Relaxed crystal structures

Mn3SiSe5 (I-4m2), relaxed in r2SCAN+rVV10:
{"group": "I-4m2", "cell": {"a": 3.726, "c": 27.719}, "sites": [["Mn", "2a", 0, 0, 0], ["Mn", "4f", 0, 0.5, 0.6456], ["Si", "2c", 0, 0.5, 0.25], ["Se", "2d", 0, 0.5, 0.75], ["Se", "4f", 0, 0.5, 0.1574], ["Se", "4f", 0, 0.5, 0.555]]}

Mn3SiSe5 (P21), relaxed in r2SCAN+rVV10:
{"group": "P2_1", "cell": {"a": 16.632, "b": 6.262, "c": 7.822, "beta": 96.11}, "sites": [["Si", "2a", 0.8706, 0.095, 0.2207], ["Si", "2a", 0.7346, 0.9151, 0.6873], ["Se", "2a", 0.8744, 0.7339, 0.2208], ["Se", "2a", 0.7329, 0.2744, 0.6897], ["Se", "2a", 0.744, 0.2472, 0.1916], ["Se", "2a", 0.8591, 0.755, 0.7218], ["Se", "2a", 0.9359, 0.249, 0.0067], ["Se", "2a", 0.9361, 0.2482, 0.4638], ["Se", "2a", 0.6699, 0.7698, 0.9068], ["Se", "2a", 0.6748, 0.7502, 0.4433], ["Se", "2a", 0.5258, 0.2955, 0.8797], ["Se", "2a", 0.5435, 0.2302, 0.4063], ["Mn", "2a", 0.804, 0.4947, 0.9557], ["Mn", "2a", 0.8046, 0.4955, 0.4558], ["Mn", "2a", 0.0148, 0.5099, 0.2513], ["Mn", "2a", 0.5877, 0.5078, 0.6405], ["Mn", "2a", 0.6112, 0.0008, 0.199], ["Mn", "2a", 0.4775, 0.4048, 0.155]]}

Mn3SiSe5 (P21), relaxed in r2SCAN+rVV10:
{"group": "P2_1", "cell": {"a": 17.104, "b": 6.502, "c": 8.111, "beta": 96.75}, "sites": [["Si", "2a", 0.8725, 0.1279, 0.2175], ["Si", "2a", 0.7343, 0.625, 0.6848], ["Se", "2a", 0.8677, 0.7762, 0.217], ["Se", "2a", 0.9287, 0.2348, -0.0091], ["Se", "2a", 0.9281, 0.235, 0.4726], ["Se", "2a", 0.748, 0.2623, 0.1871], ["Se", "2a", 0.7469, 0.2753, 0.6913], ["Se", "2a", 0.6791, 0.7322, 0.9133], ["Se", "2a", 0.6794, 0.7294, 0.4283], ["Se", "2a", 0.8567, 0.772, 0.7142], ["Se", "2a", 0.5337, 0.2304, 0.8857], ["Se", "2a", 0.5411, 0.2325, 0.3858], ["Mn", "2a", 0.9285, 0.6245, 0.9774], ["Mn", "2a", 0.9289, 0.6249, 0.4869], ["Mn", "2a", 0.6767, 0.1224, 0.9172], ["Mn", "2a", 0.6826, 0.1186, 0.4267], ["Mn", "2a", 0.5373, 0.6161, 0.8766], ["Mn", "2a", 0.5367, 0.618, 0.389]]}

Mn3SiSe5 (Pmn21), relaxed in r2SCAN+rVV10:
{"group": "Pmn2_1", "cell": {"a": 7.664, "b": 33.015, "c": 6.229}, "sites": [["Si", "2a", 0, 0.9354, 0.095], ["Si", "2a", 0, 0.1354, 0.4057], ["Si", "2a", 0, 0.3351, 0.0911], ["Si", "2a", 0, 0.7351, 0.4045], ["Se", "2a", 0, 0.9368, 0.7335], ["Se", "2a", 0, 0.1371, 0.7674], ["Se", "2a", 0, 0.8718, 0.2429], ["Se", "2a", 0, 0.0717, 0.2584], ["Se", "4b", 0.2331, 0.9673, 0.2524], ["Se", "4b", 0.2673, 0.8327, 0.7483], ["Se", "2a", 0, 0.3344, 0.731], ["Se", "2a", 0, 0.7376, 0.7656], ["Se", "2a", 0, 0.2719, 0.2431], ["Se", "2a", 0, 0.6706, 0.2579], ["Se", "4b", 0.241, 0.3658, 0.2469], ["Se", "4b", 0.268, 0.2326, 0.7479], ["Se", "4b", 0.2481, 0.4326, 0.7542], ["Se", "2a", 0, 0.4688, 0.2574], ["Se", "2a", 0, 0.5337, 0.7387], ["Mn", "4b", 0.2504, 0.9, 0.5004], ["Mn", "2a", 0, 0.0074, 0.5084], ["Mn", "2a", 0, 0.2079, 0.9926], ["Mn", "4b", 0.2523, 0.2996, 0.4988], ["Mn", "2a", 0, 0.4055, 0.5028], ["Mn", "2a", 0, 0.8078, 0.9926], ["Mn", "2a", 0, 0.6004, 0.4911], ["Mn", "2a", 0, 0.5856, 0.0225], ["Mn", "4b", 0.2461, 0.4983, -0.0002]]}

Mn3SiSe5 (P-1), relaxed in r2SCAN+rVV10:
{"group": "P-1", "cell": {"a": 6.599, "b": 7.672, "c": 30.739, "alpha": 90.62, "beta": 86.77, "gamma": 89.9}, "sites": [["Si", "2i", 0.8992, 0.1393, 0.0258], ["Si", "2i", 0.2064, 0.6416, 0.0723], ["Si", "2i", 0.0023, 0.372, 0.1239], ["Si", "2i", 0.3395, 0.8612, 0.1683], ["Se", "2i", 0.7341, 0.3774, 0.0016], ["Se", "2i", 0.2271, 0.1199, -0.0021], ["Se", "2i", 0.8416, 0.1294, 0.1], ["Se", "2i", 0.8754, 0.6241, 0.098], ["Se", "2i", 0.3733, 0.8845, 0.0944], ["Se", "2i", 0.3325, 0.3871, 0.0978], ["Se", "2i", -0.0194, 0.3597, 0.1989], ["Se", "2i", 0.0123, 0.8616, 0.195], ["Se", "2i", 0.5037, 0.6264, 0.1951], ["Se", "2i", 0.4982, 0.1012, 0.1944], ["Se", "2i", 0.8032, 0.1164, 0.2972], ["Se", "2i", 0.8038, 0.6168, 0.2974], ["Se", "2i", 0.3039, 0.3661, 0.296], ["Se", "2i", 0.3014, 0.8662, 0.2997], ["Se", "2i", 0.9444, 0.3704, 0.3983], ["Se", "2i", 0.9426, 0.8707, 0.3988], ["Se", "2i", 0.4435, 0.1219, 0.3991], ["Se", "2i", 0.4435, 0.6197, 0.399], ["Se", "2i", 0.7503, 0.1252, 0.5001], ["Se", "2i", 0.7508, 0.6248, 0.5], ["Mn", "2i", 0.1537, 0.1096, 0.2448], ["Mn", "2i", 0.1536, 0.6153, 0.2442], ["Mn", "2i", 0.6487, 0.3658, 0.2493], ["Mn", "2i", 0.639, 0.8659, 0.2486], ["Mn", "2i", 0.1242, 0.1184, 0.3478], ["Mn", "2i", 0.124, 0.618, 0.3477], ["Mn", "2i", 0.6221, 0.3689, 0.3486], ["Mn", "2i", 0.6227, 0.8687, 0.3488], ["Mn", "2i", 0.0965, 0.123, 0.4494], ["Mn", "2i", 0.0966, 0.6226, 0.4492], ["Mn", "2i", 0.5971, 0.373, 0.4498], ["Mn", "2i", 0.5974, 0.873, 0.4498]]}

Mn3SiSe5 (P2221), relaxed in r2SCAN+rVV10:
{"group": "P222_1", "cell": {"a": 5.765, "b": 53.356, "c": 5.814}, "sites": [["Si", "2c", 0, 0.0214, 0.25], ["Si", "2d", 0.5, 0.0645, 0.25], ["Si", "2d", 0.5, 0.8925, 0.25], ["Si", "2c", 0, 0.8498, 0.25], ["Mn", "2c", 0, 0.1998, 0.25], ["Mn", "2d", 0.5, 0.8027, 0.25], ["Mn", "2c", 0, 0.7474, 0.25], ["Mn", "2d", 0.5, 0.2538, 0.25], ["Mn", "2c", 0, 0.3082, 0.25], ["Mn", "2d", 0.5, 0.6921, 0.25], ["Mn", "2c", 0, 0.6372, 0.25], ["Mn", "2d", 0.5, 0.3629, 0.25], ["Mn", "2c", 0, 0.4177, 0.25], ["Mn", "2d", 0.5, 0.5823, 0.25], ["Mn", "2c", 0, 0.5274, 0.25], ["Mn", "2d", 0.5, 0.4726, 0.25], ["Se", "2a", 0.2338, 0, 0], ["Se", "4e", 0.2498, 0.043, 0.4821], ["Se", "4e", 0.267, 0.0859, -0.0007], ["Se", "4e", 0.2438, 0.128, 0.5142], ["Se", "4e", 0.236, 0.171, 1.0008], ["Se", "4e", 0.2581, 0.2258, 0.5005], ["Se", "4e", 0.247, 0.2806, -0.0014], ["Se", "4e", 0.2508, 0.3354, 0.5002], ["Se", "4e", 0.2498, 0.3903, -0.0001], ["Se", "4e", 0.2501, 0.4451, 0.5], ["Se", "2b", 0.25, 0.5, 0]]}

Mn3SiSe5 (P21/c), relaxed in r2SCAN+rVV10:
{"group": "P2_1/a", "cell": {"a": 6.611, "b": 7.815, "c": 15.982, "beta": 91.76}, "sites": [["Se", "4e", 0.2404, 0.1252, 0.0033], ["Mn", "4e", 0.5859, 0.115, 0.0952], ["Mn", "4e", 0.6022, 0.6352, 0.099], ["Se", "4e", 0.9358, 0.1255, 0.1881], ["Se", "4e", 0.9386, 0.6246, 0.1837], ["Si", "4e", 0.9377, 0.1244, 0.3266], ["Mn", "4e", 0.9192, 0.6258, 0.3322], ["Se", "4e", 0.6182, 0.1451, 0.3897], ["Se", "4e", 0.5718, 0.6032, 0.3978]]}

Mn3SiSe5 (C222), relaxed in r2SCAN+rVV10:
{"group": "C222", "cell": {"a": 16.567, "b": 28.175, "c": 5.657}, "sites": [["Mn", "2a", 0, 0, 0], ["Mn", "2c", 0.5, 0, 0.5], ["Mn", "8l", 0.1619, 0.0963, -0.0018], ["Mn", "8l", 0.158, 0.2012, 0.5037], ["Mn", "8l", 0.1588, 0.303, -0.0033], ["Mn", "8l", 0.1681, 0.4036, 0.4972], ["Si", "4e", 0.3339, 0, 0], ["Si", "4h", 0, 0.0975, 0.5], ["Si", "4h", 0, 0.304, 0.5], ["Se", "8l", 0.0836, 0.048, 0.291], ["Se", "8l", 0.0706, 0.1465, 0.7465], ["Se", "8l", 0.0684, 0.2535, 0.2552], ["Se", "8l", 0.0706, 0.3545, 0.7399], ["Se", "8l", 0.0833, 0.4507, 0.2116], ["Se", "8l", 0.2493, 0.0416, 0.7563], ["Se", "8l", 0.246, 0.1501, 0.2481], ["Se", "4k", 0.25, 0.25, 0.7603]]}

Mn3SiSe5 (C2/m), relaxed in r2SCAN+rVV10:
{"group": "C2/m", "cell": {"a": 6.518, "b": 18.277, "c": 6.399, "beta": 94.3}, "sites": [["Mn", "4g", 0, 0.0988, 0], ["Mn", "4g", 0, 0.3038, 0], ["Mn", "4h", 0, 0.2935, 0.5], ["Si", "4i", 0.4939, 0, 0.1768], ["Se", "4i", 0.1611, 0, 0.2578], ["Se", "8j", 0.164, 0.2018, 0.2365], ["Se", "8j", 0.1781, 0.3964, 0.2679]]}
